Relaxed crystal structures

Lu3B5O12 (Pmna), relaxed in HSE06:
{"group": "Pmna", "cell": {"a": 12.722, "b": 4.583, "c": 12.424}, "sites": [["Lu", "4e", 0.1322, 0, 0], ["Lu", "8i", 0.1354, 0.0028, 0.3069], ["B", "4f", 0.3383, 0.5, 0], ["B", "4h", 0, 0.4577, 0.3737], ["B", "4h", 0, 0.4611, 0.1501], ["B", "8i", 0.202, 0.4685, 0.8489], ["O", "4g", 0.25, 0.6589, 0.25], ["O", "4h", 0, 0.2402, 0.6399], ["O", "4h", 0, 0.2398, 0.0711], ["O", "4h", 0, 0.3053, 0.2621], ["O", "8i", 0.095, 0.3428, 0.8549], ["O", "8i", 0.0958, 0.3362, 0.4259], ["O", "8i", 0.2044, 0.2215, 0.1518], ["O", "8i", 0.2334, 0.3108, 0.5647]]}

Yb3Ga5O12 (Ia-3d), relaxed in HSE06:
{"group": "Ia-3d", "cell": {"a": 12.201}, "sites": [["Yb", "24c", 0.125, 0, 0.25], ["Ga", "16a", 0, 0, 0], ["Ga", "24d", 0.375, 0, 0.25], ["O", "96h", 0.0267, 0.0563, 0.6506]]}

Yb3B5O12 (Pmna), relaxed in HSE06:
{"group": "Pmna", "cell": {"a": 12.734, "b": 4.599, "c": 12.443}, "sites": [["Yb", "4e", 0.1321, 0, 0], ["Yb", "8i", 0.1356, 0.0025, 0.3078], ["B", "4f", 0.3381, 0.5, 0], ["B", "4h", 0, 0.4571, 0.3739], ["B", "4h", 0, 0.4599, 0.1507], ["B", "8i", 0.202, 0.4699, 0.8487], ["O", "4g", 0.25, 0.6561, 0.25], ["O", "4h", 0, 0.238, 0.0723], ["O", "4h", 0, 0.2416, 0.6397], ["O", "4h", 0, 0.3053, 0.2629], ["O", "8i", 0.0958, 0.3363, 0.4263], ["O", "8i", 0.0949, 0.3456, 0.8547], ["O", "8i", 0.2048, 0.2209, 0.1516], ["O", "8i", 0.2336, 0.3123, 0.5649]]}

Lu3Al5O12 (Ia-3d), relaxed in HSE06:
{"group": "Ia-3d", "cell": {"a": 11.907}, "sites": [["Lu", "24c", 0.125, 0, 0.25], ["Al", "16a", 0, 0, 0], ["Al", "24d", 0.375, 0, 0.25], ["O", "96h", 0.0297, 0.0517, 0.6495]]}

Yb3Al5O12 (Ia-3d), relaxed in HSE06:
{"group": "Ia-3d", "cell": {"a": 11.916}, "sites": [["Yb", "24c", 0.125, 0, 0.25], ["Al", "16a", 0, 0, 0], ["Al", "24d", 0.375, 0, 0.25], ["O", "96h", 0.0299, 0.0518, 0.6494]]}

Y3In5O12 (Ia-3d), relaxed in HSE06:
{"group": "Ia-3d", "cell": {"a": 12.985}, "sites": [["Y", "24c", 0.125, 0, 0.25], ["In", "16a", 0, 0, 0], ["In", "24d", 0.375, 0, 0.25], ["O", "96h", 0.0207, 0.0633, 0.6527]]}
